Relaxed structures from a DFT study of an O vacancy holding one H in amorphous In-Zn oxide (In:Zn = 1:1)

They can include metastable forms and reference structures, such as a clean host or a free molecule. Learned potentials proposed many of the starting structures, and made any amorphous part.

A periodic cell (HIn36O89Zn36, charge +1), relaxed in r2SCAN:
162
Lattice="12.7925 0 0 0 12.7925 0 0 0 12.7925" pbc="T T T"
O 3.914 9.498 0.017
Zn 9.071 9.702 0.152
O 2.893 3.973 0.351
O 8.472 5.963 0.448
In 12.556 0.934 0.616
O 1.801 1.361 0.643
Zn 4.784 3.404 0.673
O 11.331 6.435 0.659
O 8.644 2.702 0.833
O 11.919 3.113 0.824
In 6.619 6.867 0.771
In 0.177 8.111 0.802
O 7.355 8.948 0.934
In 5.76 12.654 0.883
O 3.808 12.034 1.049
O 10.557 0.701 1.196
O 1.377 6.498 1.241
O 7.728 0.085 1.322
O 1.401 10.189 1.315
Zn 12.512 5.02 1.392
Zn 9.718 6.173 1.979
In 3.392 9.895 2.019
O 9.516 10.167 1.955
Zn 7.382 1.975 2.153
In 10.346 2.715 2.185
Zn 2.299 3.566 2.226
In 2.511 0.233 2.345
O 5.849 3.191 2.385
O 0.465 12.636 2.441
In 9.539 12.178 2.459
O 12.235 8.688 2.604
O 6.035 6.839 2.744
O 0.742 4.49 2.908
O 10.132 4.627 3.03
O 8.924 7.616 3.009
Zn 10.452 8.82 3.047
In 7.603 9.499 3.001
In 0.225 10.563 3.041
Zn 2.167 6.439 3.065
O 5.461 9.961 3.053
O 5.757 0.323 3.2
O 3.195 8.126 3.167
O 2.875 2.022 3.291
O 8.817 1.362 3.416
O 3.485 4.858 3.381
In 5.585 5.053 3.581
O 3.025 11.44 3.744
O 11.239 11.708 3.802
O 11.571 2.144 3.936
In 4.826 2.04 3.993
O 8.298 11.347 4.038
Zn 12.467 0.464 4.122
Zn 4.975 11.523 4.215
In 4.97 8.225 4.338
Zn 7.354 0.185 4.371
Zn 0.045 3.601 4.427
Zn 10.061 4.888 4.916
O 0.83 9.78 4.929
Zn 9.893 1.782 4.956
Zn 8.823 7.609 4.952
O 7.14 8.678 5.047
O 10.242 9.131 5.009
O 5.665 3.605 5.118
O 1.636 6.352 5.152
O 4.907 6.333 5.335
In 9.99 11.193 5.415
In 3.119 4.864 5.471
O 0.929 0.105 5.636
O 4.113 0.864 5.589
O 1.606 3.357 5.695
H 5.766 11.478 5.697
Zn 2.321 1.536 5.767
O 9.117 3.333 5.82
O 3.74 9.396 5.793
In 2.3 11.173 5.779
O 11.767 4.365 5.927
Zn 11.977 9.168 5.873
O 9.552 6.325 6.047
O 7.221 0.998 6.115
In 1.904 8.184 6.094
O 10.308 0.456 6.31
Zn 0.233 5.741 6.445
In 7.115 3.148 6.596
O 12.453 7.576 6.903
O 11.598 10.873 6.931
Zn 12.239 0.129 7.037
O 8.59 11.055 7.013
In 5.403 0.174 7.106
In 7.588 9.275 7.077
In 10.579 3.233 7.385
O 3.786 4.697 7.445
In 5.418 6.179 7.366
O 1.745 9.889 7.518
In 8.582 0.313 7.643
Zn 0.925 3.151 7.601
O 7.133 4.97 7.61
In 10.596 6.921 7.743
O 3.119 7.418 7.695
O 3.757 11.69 7.691
O 2.365 1.778 7.818
O 5.936 8.283 7.765
O 5.711 2.238 7.993
O 9.436 8.64 8.035
In 3.899 9.423 7.968
O 12.153 2.03 8.071
O 0.921 5.035 8.268
Zn 10.171 10.572 8.317
Zn 0.203 10.46 8.439
O 8.852 2.394 8.457
O 10.411 4.935 8.548
In 3.86 2.935 8.619
O 0.547 12.392 8.696
O 6.774 12.662 8.811
In 2.591 0.029 9.066
In 2.79 5.932 9.113
In 8.373 4.781 9.298
O 9.666 12.315 9.355
O 5.065 6.245 9.479
Zn 12.345 5.308 9.658
O 7.499 9.683 9.741
O 11.55 10.201 9.692
O 11.315 6.937 9.917
In 6.229 7.966 9.929
In 12.6 0.997 10.047
O 4.233 1.155 10.016
In 6.273 1.661 10.039
Zn 9.057 8.544 9.965
O 4.372 9.296 9.987
Zn 9.481 1.501 10.067
O 8.152 6.736 10.16
O 3.436 4.144 10.266
O 6.854 3.7 10.484
In 7.694 11.62 10.512
O 1.657 1.704 10.606
Zn 11.897 8.583 10.667
Zn 5.233 4.917 10.866
O 2.459 6.746 11.028
O 2.583 11.799 11.03
O 7.904 0.979 11.128
O 11.025 1.744 11.11
Zn 10.908 11.474 11.057
O 0.171 4.428 11.231
O 9.619 4.419 11.21
Zn 4.194 10.809 11.221
Zn 1.854 3.483 11.353
Zn 3.643 8.097 11.514
In 9.971 6.463 11.721
O 9.987 8.571 11.67
Zn 11.316 3.548 11.794
O 0.472 9.071 11.828
O 12.539 12.279 11.811
O 5.655 7.704 11.921
O 5.988 11.376 11.888
In 3.188 0.873 11.967
O 9.24 11.428 11.992
Zn 1.152 10.866 12.192
In 7.835 4.085 12.383
Zn 2.331 5.728 12.591
Zn 8.993 0.698 12.725
O 5.052 1.623 12.683
O 5.864 4.907 12.742
Zn 5.881 9.57 12.736

A periodic cell (HIn36O89Zn36, charge +1), relaxed in HSE06:
162
Lattice="12.7925 0 0 0 12.7925 0 0 0 12.7925" pbc="T T T"
O 3.916 9.483 0.002
Zn 9.045 9.707 0.143
O 2.883 3.971 0.346
O 8.464 5.958 0.443
In 12.55 0.91 0.638
O 1.795 1.277 0.625
Zn 4.781 3.405 0.677
O 11.33 6.425 0.661
O 8.635 2.702 0.828
O 11.907 3.081 0.824
In 6.617 6.858 0.762
In 0.154 8.093 0.807
O 7.336 8.936 0.939
In 5.747 12.645 0.886
O 10.549 0.688 1.198
O 3.853 11.949 1.164
O 7.704 0.089 1.332
O 1.375 6.514 1.258
O 1.423 10.204 1.333
Zn 12.492 4.997 1.407
O 9.477 10.189 1.947
Zn 9.705 6.16 1.982
In 3.41 9.892 2.004
Zn 7.375 1.981 2.155
In 10.338 2.7 2.182
Zn 2.304 3.579 2.24
In 2.518 0.215 2.344
O 5.844 3.205 2.387
In 9.53 12.184 2.468
O 0.474 12.629 2.459
O 12.219 8.725 2.576
O 6.034 6.81 2.725
O 0.735 4.481 2.91
O 10.135 4.609 3.025
O 8.94 7.632 2.988
Zn 10.442 8.872 3.04
In 7.6 9.5 2.995
In 0.246 10.561 3.043
Zn 2.184 6.464 3.069
O 5.475 9.947 3.079
O 5.767 0.344 3.224
O 2.908 2.013 3.244
O 3.224 8.14 3.155
O 8.824 1.365 3.41
O 3.485 4.87 3.408
In 5.582 5.053 3.587
O 3.012 11.459 3.795
O 11.236 11.691 3.795
O 11.57 2.136 3.931
In 4.829 2.055 3.992
O 8.307 11.347 4.043
Zn 12.46 0.449 4.128
Zn 4.964 11.533 4.191
In 4.972 8.227 4.342
Zn 7.362 0.184 4.376
Zn 0.044 3.592 4.435
Zn 10.074 4.868 4.923
Zn 8.847 7.605 4.92
O 0.831 9.765 4.927
Zn 9.898 1.774 4.957
O 7.152 8.666 5.036
O 10.245 9.141 5.006
O 5.719 3.607 5.094
O 1.64 6.376 5.169
O 4.917 6.346 5.341
In 9.994 11.191 5.413
In 3.106 4.888 5.48
O 4.128 0.937 5.613
O 0.926 0.104 5.653
O 1.62 3.365 5.697
H 5.759 11.496 5.71
Zn 2.318 1.533 5.797
O 9.136 3.32 5.835
O 3.739 9.384 5.806
In 2.28 11.163 5.784
O 11.778 4.357 5.948
Zn 11.976 9.164 5.874
O 9.559 6.327 6.03
O 7.236 0.998 6.121
In 1.907 8.194 6.115
O 10.304 0.433 6.301
Zn 0.23 5.752 6.457
In 7.132 3.143 6.585
O 12.424 7.572 6.916
O 11.595 10.869 6.936
Zn 12.236 0.137 7.049
In 7.595 9.26 7.039
O 8.585 11.037 7.001
In 5.408 0.171 7.082
In 10.573 3.239 7.407
O 3.803 4.712 7.429
In 5.449 6.174 7.356
O 1.743 9.901 7.512
In 8.581 0.293 7.631
Zn 0.916 3.164 7.599
O 7.14 4.955 7.607
In 10.572 6.917 7.737
O 3.094 7.439 7.718
O 3.756 11.704 7.689
O 2.365 1.798 7.838
O 5.956 8.285 7.76
O 5.717 2.248 7.972
O 9.41 8.626 8.038
In 3.897 9.428 7.963
O 12.146 2.037 8.072
O 0.934 5.048 8.28
Zn 10.163 10.557 8.311
O 8.859 2.358 8.444
Zn 0.197 10.485 8.438
O 10.373 4.945 8.539
In 3.877 2.946 8.591
O 0.566 12.409 8.712
O 6.768 12.656 8.79
In 2.612 0.045 9.061
In 2.813 5.937 9.106
In 8.365 4.799 9.301
O 9.636 12.293 9.345
O 5.08 6.25 9.456
Zn 12.374 5.352 9.675
O 11.543 10.203 9.693
O 7.494 9.675 9.808
O 11.298 6.94 9.92
In 6.227 7.971 9.918
O 4.255 1.188 10.007
In 6.302 1.667 9.974
Zn 9.042 8.523 9.973
O 4.375 9.304 9.969
In 12.621 1.004 10.056
Zn 9.477 1.466 10.057
O 3.451 4.148 10.234
O 8.134 6.729 10.16
O 6.876 3.693 10.473
In 7.677 11.623 10.508
O 1.662 1.727 10.598
Zn 11.875 8.593 10.679
Zn 5.251 4.916 10.844
O 2.483 6.723 11.027
O 2.601 11.832 11.034
O 7.884 0.971 11.113
O 11.032 1.742 11.07
Zn 10.898 11.48 11.053
O 0.165 4.438 11.239
O 9.621 4.432 11.218
Zn 4.188 10.806 11.225
Zn 1.858 3.515 11.319
Zn 3.66 8.091 11.489
In 9.971 6.459 11.732
O 9.977 8.555 11.683
Zn 11.317 3.531 11.789
O 12.53 12.286 11.815
In 3.176 0.914 11.932
O 5.665 7.688 11.908
O 0.442 9.073 11.859
O 5.982 11.38 11.895
O 9.223 11.433 11.981
Zn 1.144 10.872 12.214
In 7.844 4.085 12.376
Zn 2.322 5.739 12.613
Zn 8.961 0.682 12.731
O 4.987 1.592 12.745
O 5.877 4.891 12.722
Zn 5.885 9.559 12.71

A periodic cell (HIn36O89Zn36, charge +1), relaxed in r2SCAN:
162
Lattice="12.7925 0 0 0 12.7925 0 0 0 12.7925" pbc="T T T"
Zn 9.09 9.675 0.131
O 2.894 3.965 0.335
O 8.484 5.931 0.437
In 12.531 0.939 0.579
O 1.792 1.356 0.605
Zn 4.784 3.397 0.642
O 11.323 6.4 0.687
In 6.622 6.843 0.7
O 8.648 2.696 0.848
O 11.926 3.108 0.824
In 0.118 8.073 0.769
In 5.77 12.632 0.849
O 7.337 8.911 0.887
O 3.831 11.988 1.13
O 10.559 0.702 1.227
O 1.352 6.476 1.214
O 7.736 0.06 1.329
O 1.423 10.173 1.276
Zn 12.517 5.001 1.401
In 3.42 9.842 1.903
Zn 9.68 6.168 2.006
O 9.487 10.142 1.956
Zn 7.392 1.946 2.143
In 10.349 2.721 2.186
Zn 2.314 3.535 2.211
In 2.44 0.206 2.291
O 5.842 3.148 2.374
O 0.409 12.611 2.388
In 9.547 12.146 2.468
O 12.218 8.699 2.573
O 6.01 6.752 2.665
O 0.769 4.477 2.909
In 7.587 9.487 2.921
O 10.119 4.617 3.049
Zn 2.13 6.391 3.045
In 0.285 10.526 3.031
O 8.906 7.597 3.061
O 3.176 8.086 3.096
Zn 10.437 8.785 3.058
O 5.396 10.002 3.061
O 5.8 0.323 3.168
O 2.859 1.959 3.313
O 8.816 1.329 3.427
O 3.488 4.82 3.37
In 5.592 4.974 3.549
O 2.816 11.381 3.72
O 11.244 11.659 3.81
O 11.576 2.129 3.918
In 4.824 1.995 3.975
Zn 4.758 11.661 3.956
Zn 12.435 0.433 4.083
In 4.994 8.092 4.12
O 8.275 11.304 4.068
Zn 7.38 0.172 4.359
Zn 0.066 3.561 4.413
Zn 9.905 1.784 4.949
Zn 10.038 4.916 4.932
O 7.04 8.667 4.894
O 10.217 9.127 5.006
O 0.811 9.691 4.957
O 5.637 3.534 5.119
Zn 8.755 7.693 5.065
O 1.619 6.316 5.156
O 4.935 6.304 5.279
In 9.997 11.179 5.435
O 4.178 0.537 5.452
In 3.125 4.852 5.46
O 0.906 0.118 5.611
Zn 2.398 1.468 5.682
O 1.652 3.296 5.658
O 9.111 3.32 5.817
O 3.875 9.505 5.755
H 4.615 10.152 5.773
In 2.173 11.177 5.787
O 11.763 4.308 5.895
Zn 11.905 9.133 5.892
O 7.236 0.92 6.121
O 9.585 6.368 6.056
In 1.698 8.101 6.215
O 10.337 0.461 6.307
Zn 0.189 5.668 6.449
In 6.842 10.021 6.543
In 7.12 3.089 6.586
O 12.446 7.532 6.916
O 11.621 10.854 6.938
Zn 12.234 0.137 7.03
O 8.635 11.014 7.047
In 5.452 0.043 7.137
In 5.511 6.228 7.289
In 10.596 3.208 7.374
O 3.84 4.709 7.41
O 1.749 9.859 7.501
Zn 0.986 3.088 7.559
O 7.144 4.923 7.577
O 3.108 7.44 7.636
In 8.63 0.273 7.664
O 2.474 1.742 7.721
O 5.959 8.39 7.728
O 3.725 11.64 7.699
In 10.545 6.928 7.823
O 5.72 2.142 7.948
In 3.864 9.401 8.05
O 12.192 2.025 8.065
O 0.972 4.989 8.238
O 9.526 8.643 8.239
Zn 10.168 10.476 8.326
Zn 0.21 10.476 8.445
O 8.883 2.356 8.454
O 10.43 4.908 8.535
In 3.918 2.936 8.581
O 0.584 12.398 8.657
O 6.832 12.63 8.868
In 2.618 0.043 9.059
In 2.853 5.91 9.064
In 8.395 4.747 9.271
O 5.089 6.236 9.382
O 9.69 12.29 9.394
Zn 12.436 5.294 9.655
O 11.61 10.22 9.72
In 6.287 7.928 9.827
In 12.62 0.974 10.031
O 4.259 1.157 10.004
In 6.299 1.639 10.039
O 11.382 6.865 9.974
O 4.392 9.282 10.017
Zn 9.516 1.509 10.089
Zn 9.035 8.54 10.055
O 3.491 4.13 10.234
O 8.175 6.675 10.151
O 6.868 3.683 10.443
O 1.69 1.702 10.532
O 7.447 9.572 10.52
Zn 11.9 8.569 10.645
In 7.748 11.65 10.572
Zn 5.28 4.955 10.832
O 2.491 6.717 10.975
Zn 10.921 11.473 11.05
O 2.583 11.803 11.034
O 11.076 1.743 11.118
O 7.941 1.022 11.159
O 0.238 4.422 11.248
O 9.646 4.374 11.202
Zn 1.913 3.467 11.315
Zn 4.177 10.797 11.259
Zn 3.697 8.039 11.512
In 10.002 6.421 11.723
O 10.073 8.528 11.727
Zn 11.363 3.557 11.783
O 5.663 7.557 11.817
O 0.503 9.027 11.809
O 12.562 12.282 11.79
In 3.195 0.88 11.935
O 5.957 11.486 11.851
O 9.295 11.455 12.051
Zn 1.131 10.837 12.165
In 7.858 4.054 12.356
Zn 6.111 9.531 12.354
Zn 2.273 5.712 12.543
O 5.032 1.605 12.696
O 5.888 4.855 12.714
Zn 9.016 0.694 12.753
O 4.07 9.45 12.764

A periodic cell (HIn36O89Zn36, charge +1), relaxed in HSE06:
162
Lattice="12.7925 0 0 0 12.7925 0 0 0 12.7925" pbc="T T T"
Zn 9.071 9.677 0.127
O 2.873 3.914 0.323
O 8.456 5.909 0.434
O 1.841 1.115 0.623
Zn 4.774 3.385 0.645
In 6.601 6.822 0.647
In 12.555 0.901 0.669
O 11.276 6.297 0.692
In 12.716 7.882 0.724
In 5.809 12.637 0.731
O 11.916 3.032 0.84
O 8.617 2.669 0.873
O 7.33 8.878 0.851
O 10.556 0.663 1.242
O 1.297 6.432 1.195
O 7.721 0.033 1.333
Zn 12.525 4.891 1.395
O 1.652 10.606 1.426
O 4.153 11.826 1.605
In 3.5 9.691 1.809
Zn 9.608 6.115 2.03
O 9.469 10.142 1.955
Zn 7.36 1.892 2.194
In 10.319 2.681 2.205
Zn 2.336 3.449 2.243
In 2.462 0.015 2.327
O 5.814 3.117 2.343
O 12.236 8.803 2.449
In 9.527 12.134 2.493
O 0.404 12.682 2.522
O 6.067 6.674 2.63
O 0.796 4.439 2.912
In 7.623 9.415 2.902
Zn 2.124 6.325 3.006
O 3.246 7.983 2.963
O 5.461 9.805 3
In 0.264 10.578 3.032
O 10.11 4.584 3.058
O 8.964 7.608 3.068
Zn 10.475 8.829 3.067
O 2.893 1.852 3.245
O 5.906 0.391 3.317
O 8.844 1.316 3.434
O 3.511 4.769 3.377
In 5.622 4.918 3.515
Zn 4.894 11.576 3.61
O 11.216 11.662 3.826
O 11.545 2.171 3.949
In 4.806 1.997 4.014
In 5.05 7.988 4.083
O 8.283 11.27 4.078
O 2.999 11.419 4.073
Zn 12.368 0.466 4.163
Zn 0.05 3.586 4.443
Zn 7.444 0.154 4.451
O 7.074 8.657 4.898
O 0.807 9.783 4.936
H 3.593 9.86 4.938
Zn 9.886 1.798 4.986
Zn 10.062 4.915 4.951
O 10.285 9.133 5.005
O 5.781 3.531 5.055
O 1.637 6.351 5.123
Zn 8.803 7.731 5.091
O 4.966 6.253 5.257
In 3.129 4.89 5.444
In 9.991 11.158 5.457
O 3.773 9.155 5.592
O 0.832 0.236 5.697
O 4.175 0.943 5.698
O 1.637 3.379 5.692
Zn 2.356 1.561 5.766
O 9.139 3.342 5.856
Zn 11.958 9.161 5.924
In 2.043 11.334 5.927
O 11.787 4.345 5.958
O 9.643 6.395 6.052
In 1.8 8.161 6.114
O 7.282 0.952 6.172
O 10.317 0.438 6.309
In 6.744 10.094 6.437
Zn 0.233 5.724 6.457
In 7.144 3.107 6.59
O 12.495 7.565 6.928
O 11.627 10.87 6.97
O 8.611 10.987 7.034
In 5.463 0.028 7.073
Zn 12.169 0.194 7.103
In 5.537 6.239 7.259
In 10.577 3.267 7.43
O 3.861 4.736 7.374
O 1.753 9.883 7.475
Zn 0.926 3.154 7.6
O 7.155 4.948 7.572
O 3.1 7.472 7.638
O 3.669 11.671 7.642
In 8.625 0.246 7.667
O 5.945 8.406 7.673
O 2.383 1.823 7.821
In 10.597 6.936 7.818
In 3.911 9.428 7.925
O 5.768 2.199 7.97
O 12.145 2.061 8.118
O 0.988 5.044 8.281
O 9.6 8.626 8.296
Zn 10.169 10.471 8.335
O 8.886 2.336 8.454
In 3.942 2.954 8.505
Zn 0.217 10.494 8.462
O 10.354 4.965 8.556
O 0.588 12.422 8.693
O 6.812 12.629 8.86
In 2.622 0.085 9.045
In 2.895 5.941 9.03
In 8.362 4.787 9.279
O 5.118 6.25 9.352
O 9.664 12.264 9.392
Zn 12.559 5.411 9.75
In 6.274 7.961 9.781
O 11.637 10.237 9.758
O 4.388 9.295 9.915
O 4.26 1.194 9.968
In 6.322 1.648 9.973
O 11.418 6.891 10.039
In 12.618 0.974 10.073
Zn 9.487 1.5 10.087
Zn 9.039 8.52 10.085
O 3.511 4.141 10.172
O 8.151 6.685 10.187
O 6.894 3.68 10.448
O 7.446 9.569 10.495
In 7.749 11.645 10.534
O 1.65 1.749 10.565
Zn 11.913 8.615 10.711
Zn 5.299 4.944 10.792
O 2.485 6.689 10.962
O 2.613 11.86 11.035
O 11.051 1.732 11.1
Zn 4.189 10.812 11.121
Zn 10.924 11.483 11.08
O 7.909 1.005 11.162
Zn 1.923 3.534 11.233
O 9.641 4.365 11.23
O 0.237 4.454 11.326
Zn 3.692 8.049 11.407
In 9.966 6.397 11.713
Zn 11.359 3.524 11.788
O 5.641 7.568 11.781
O 10.084 8.494 11.774
O 5.946 11.467 11.793
O 12.553 12.301 11.835
In 3.163 0.98 11.858
O 0.456 9.089 11.991
O 9.27 11.443 12.031
Zn 6.104 9.519 12.319
Zn 1.159 10.901 12.265
In 7.856 4.024 12.369
Zn 2.267 5.691 12.55
O 4.025 9.49 12.643
O 4.972 1.564 12.703
O 5.882 4.837 12.683
Zn 9.006 0.677 12.764

A periodic cell (HIn36O89Zn36, charge +1), relaxed in r2SCAN:
162
Lattice="12.7925 0 0 0 12.7925 0 0 0 12.7925" pbc="T T T"
Zn 9.002 9.723 0.165
O 3.856 9.365 0.292
O 2.904 3.995 0.405
In 12.489 0.986 0.487
O 1.752 1.455 0.529
O 8.448 6.073 0.458
Zn 4.791 3.423 0.613
O 11.328 6.45 0.673
In 5.773 12.721 0.723
O 11.893 3.162 0.821
In 6.587 6.987 0.798
In 0.155 8.116 0.779
O 3.79 12.302 0.825
O 8.606 2.779 0.888
O 7.224 9.108 0.947
O 10.524 0.758 1.208
O 7.705 0.11 1.28
O 1.4 6.534 1.256
O 1.364 10.163 1.312
Zn 12.535 5.029 1.36
Zn 9.694 6.231 1.994
O 9.45 10.211 1.965
In 2.409 0.219 2.191
Zn 7.352 1.984 2.154
In 10.32 2.8 2.178
In 3.237 9.662 2.21
Zn 2.312 3.496 2.258
O 0.362 12.671 2.294
O 5.783 3.161 2.368
O 12.146 8.722 2.541
In 9.481 12.219 2.462
O 5.941 6.858 2.758
O 0.759 4.492 2.903
O 8.825 7.667 3.003
Zn 10.377 8.84 3.028
In 7.534 9.586 3.017
In 0.106 10.61 2.953
O 5.763 0.297 3.145
O 10.081 4.695 3.057
Zn 2.061 6.276 3.115
O 5.357 9.993 3.196
O 8.752 1.36 3.439
O 2.846 1.889 3.362
O 3.464 4.767 3.434
In 5.548 5.027 3.572
O 3.05 8.025 3.561
O 2.829 11.391 3.579
O 11.184 11.742 3.764
O 11.506 2.242 3.903
Zn 12.377 0.551 3.965
In 4.827 1.978 3.99
O 8.25 11.374 4.073
Zn 4.726 11.66 4.087
Zn 7.315 0.216 4.403
In 5.076 8.214 4.447
Zn 0.054 3.63 4.457
O 0.777 9.722 4.825
Zn 9.873 1.798 4.949
Zn 10.034 4.907 4.951
Zn 8.803 7.646 4.957
O 10.247 9.131 4.994
O 5.646 3.529 5.118
O 7.146 8.748 5.105
O 1.597 6.258 5.205
O 4.95 6.274 5.342
In 9.985 11.182 5.412
O 0.77 0.208 5.455
O 4.332 0.463 5.516
In 3.121 4.81 5.53
Zn 2.359 1.391 5.678
O 1.644 3.264 5.662
In 2.057 11.166 5.671
O 9.1 3.322 5.846
In 2.137 8.178 5.782
O 3.885 9.548 5.783
O 11.772 4.391 5.945
Zn 11.987 9.08 5.88
O 9.466 6.334 6.064
O 7.173 0.925 6.188
O 10.302 0.455 6.284
Zn 0.231 5.78 6.549
In 7.103 3.129 6.626
O 11.631 10.853 6.876
H 2.696 12.218 6.909
Zn 12.24 0.14 6.967
O 12.344 7.543 6.976
O 8.601 11.072 7.041
In 7.612 9.282 7.191
In 5.419 0.266 7.378
In 10.614 3.247 7.394
In 5.43 6.147 7.384
O 1.771 9.752 7.431
O 3.799 4.65 7.486
O 3.21 7.346 7.547
Zn 0.99 3.099 7.555
O 7.142 4.946 7.63
In 8.644 0.341 7.675
O 2.498 1.727 7.699
In 10.528 6.889 7.776
O 5.959 8.237 7.774
In 3.896 9.356 7.942
O 12.199 2.025 8.047
O 5.725 2.286 8.08
O 9.466 8.66 8.079
O 0.965 4.989 8.303
Zn 10.239 10.579 8.302
Zn 0.254 10.385 8.364
O 4.35 11.501 8.425
O 8.934 2.4 8.489
O 10.393 4.929 8.573
O 0.54 12.349 8.623
In 3.838 2.925 8.718
In 2.594 12.731 8.925
O 6.905 12.785 8.923
In 2.832 5.964 9.11
In 8.375 4.766 9.325
O 9.774 12.33 9.364
O 5.065 6.222 9.488
Zn 12.456 5.352 9.719
O 7.479 9.714 9.678
O 11.615 10.175 9.658
In 6.211 7.952 9.949
In 12.641 0.953 9.996
O 4.24 1.106 9.959
O 11.333 6.901 9.981
Zn 9.036 8.575 9.997
O 4.327 9.175 9.999
Zn 9.567 1.529 10.103
O 8.158 6.75 10.154
In 6.25 1.706 10.265
O 3.438 4.155 10.339
O 1.696 1.72 10.496
O 6.868 3.747 10.543
Zn 4.503 11.06 10.465
In 7.807 11.644 10.499
Zn 11.935 8.57 10.64
Zn 5.222 4.955 10.918
O 2.668 11.723 10.908
O 2.476 6.775 11.02
O 11.142 1.772 11.138
Zn 10.975 11.425 11.052
O 8.003 1.023 11.161
O 9.623 4.442 11.257
O 0.244 4.487 11.327
Zn 1.869 3.421 11.439
Zn 3.556 8.218 11.584
In 9.977 6.496 11.731
O 9.972 8.609 11.688
O 5.981 11.418 11.739
Zn 11.345 3.614 11.776
O 0.522 9.046 11.798
O 12.608 12.254 11.761
In 3.185 0.802 11.886
O 5.647 7.774 11.929
O 9.298 11.426 11.992
Zn 1.296 10.815 12.116
O 5.186 1.723 12.439
In 7.83 4.178 12.434
Zn 2.309 5.736 12.57
Zn 9.022 0.749 12.744
Zn 5.702 9.682 12.697
O 5.858 4.979 12.788

A periodic cell (HIn36O89Zn36, charge +1), relaxed in HSE06:
162
Lattice="12.7925 0 0 0 12.7925 0 0 0 12.7925" pbc="T T T"
Zn 8.986 9.724 0.151
O 3.852 9.335 0.304
O 2.91 3.996 0.408
In 12.486 0.969 0.501
O 1.745 1.412 0.505
O 8.443 6.069 0.456
Zn 4.802 3.423 0.614
O 11.327 6.444 0.681
In 5.782 12.733 0.676
O 11.886 3.135 0.825
In 6.585 6.972 0.786
In 0.129 8.096 0.788
O 3.815 12.316 0.838
O 8.604 2.78 0.894
O 7.216 9.087 0.942
O 10.518 0.746 1.206
O 7.68 0.118 1.294
O 1.393 6.546 1.26
O 1.38 10.189 1.326
Zn 12.525 5.009 1.372
O 9.421 10.236 1.95
Zn 9.68 6.218 2
In 2.417 0.222 2.182
Zn 7.35 1.992 2.166
In 10.318 2.788 2.177
In 3.231 9.653 2.206
Zn 2.324 3.517 2.272
O 0.376 12.676 2.304
O 5.774 3.16 2.374
O 12.137 8.76 2.517
In 9.478 12.226 2.471
O 5.95 6.821 2.744
O 0.76 4.5 2.917
In 0.119 10.619 2.949
O 8.842 7.689 2.977
Zn 10.372 8.892 3.02
In 7.537 9.587 2.999
O 10.086 4.677 3.054
Zn 2.061 6.282 3.117
O 5.774 0.304 3.196
O 5.369 9.966 3.179
O 2.877 1.897 3.309
O 8.761 1.354 3.44
O 3.465 4.779 3.465
In 5.545 5.017 3.582
O 3.063 8.031 3.559
O 2.842 11.395 3.578
O 11.185 11.733 3.752
O 11.506 2.241 3.901
Zn 12.375 0.547 3.97
In 4.823 1.982 4.003
Zn 4.734 11.651 4.034
O 8.262 11.365 4.072
Zn 7.334 0.211 4.417
In 5.093 8.205 4.429
Zn 0.052 3.631 4.476
O 0.793 9.726 4.814
Zn 8.819 7.653 4.92
Zn 9.881 1.792 4.956
Zn 10.038 4.885 4.959
O 10.262 9.141 4.986
O 5.697 3.519 5.098
O 7.152 8.743 5.09
O 1.601 6.284 5.229
O 4.955 6.282 5.337
In 9.995 11.177 5.407
O 0.765 0.212 5.465
In 3.103 4.829 5.54
O 4.306 0.54 5.554
Zn 2.365 1.384 5.737
O 1.655 3.268 5.677
In 2.05 11.174 5.663
In 2.181 8.194 5.764
O 3.912 9.535 5.778
O 9.108 3.308 5.859
Zn 12.001 9.074 5.876
O 11.782 4.391 5.984
O 9.462 6.34 6.028
O 7.165 0.913 6.204
O 10.292 0.423 6.272
In 7.113 3.119 6.627
Zn 0.234 5.804 6.577
O 11.634 10.845 6.874
H 2.712 12.223 6.884
Zn 12.232 0.149 6.972
O 12.299 7.54 6.997
O 8.603 11.046 7.029
In 7.618 9.264 7.164
In 5.409 0.282 7.382
In 10.59 3.266 7.428
In 5.436 6.162 7.367
O 1.778 9.747 7.41
O 3.812 4.654 7.472
O 3.231 7.355 7.544
Zn 0.968 3.122 7.563
O 7.11 4.936 7.619
In 8.637 0.313 7.667
O 2.479 1.746 7.745
In 10.496 6.867 7.757
O 5.975 8.242 7.774
In 3.894 9.366 7.929
O 12.181 2.041 8.052
O 5.728 2.289 8.085
O 9.443 8.633 8.083
O 0.991 5.019 8.337
Zn 0.257 10.401 8.349
Zn 10.237 10.553 8.288
O 4.325 11.519 8.412
O 8.933 2.34 8.458
O 10.249 4.951 8.537
O 0.549 12.364 8.63
In 3.85 2.933 8.709
In 2.594 12.751 8.945
O 6.893 12.774 8.916
In 2.883 5.97 9.099
In 8.312 4.81 9.326
O 9.748 12.301 9.358
O 5.083 6.222 9.473
O 11.616 10.173 9.649
O 7.469 9.708 9.706
Zn 12.639 5.478 9.84
In 6.195 7.964 9.945
In 12.654 0.966 9.997
O 4.247 1.112 9.96
O 11.351 6.873 10.01
Zn 9.008 8.551 9.999
O 4.321 9.177 9.98
Zn 9.554 1.51 10.091
In 6.256 1.702 10.246
O 8.117 6.753 10.175
O 3.46 4.153 10.323
Zn 4.495 11.061 10.45
O 1.702 1.709 10.505
O 6.888 3.734 10.542
In 7.796 11.638 10.487
Zn 11.894 8.582 10.653
Zn 5.24 4.95 10.909
O 2.664 11.727 10.912
O 2.465 6.766 10.996
Zn 10.955 11.439 11.025
O 11.145 1.793 11.091
O 7.99 1.011 11.156
O 9.638 4.455 11.275
O 0.304 4.511 11.419
Zn 1.911 3.391 11.457
Zn 3.559 8.207 11.572
In 9.982 6.488 11.743
O 9.961 8.588 11.685
O 5.973 11.407 11.735
Zn 11.365 3.613 11.774
O 0.479 9.044 11.831
O 12.583 12.268 11.757
In 3.193 0.784 11.887
O 5.638 7.757 11.922
O 9.277 11.423 11.977
Zn 1.265 10.816 12.125
O 5.178 1.72 12.425
In 7.853 4.175 12.432
Zn 2.243 5.724 12.553
Zn 5.692 9.665 12.699
Zn 8.999 0.729 12.75
O 5.885 4.963 12.774
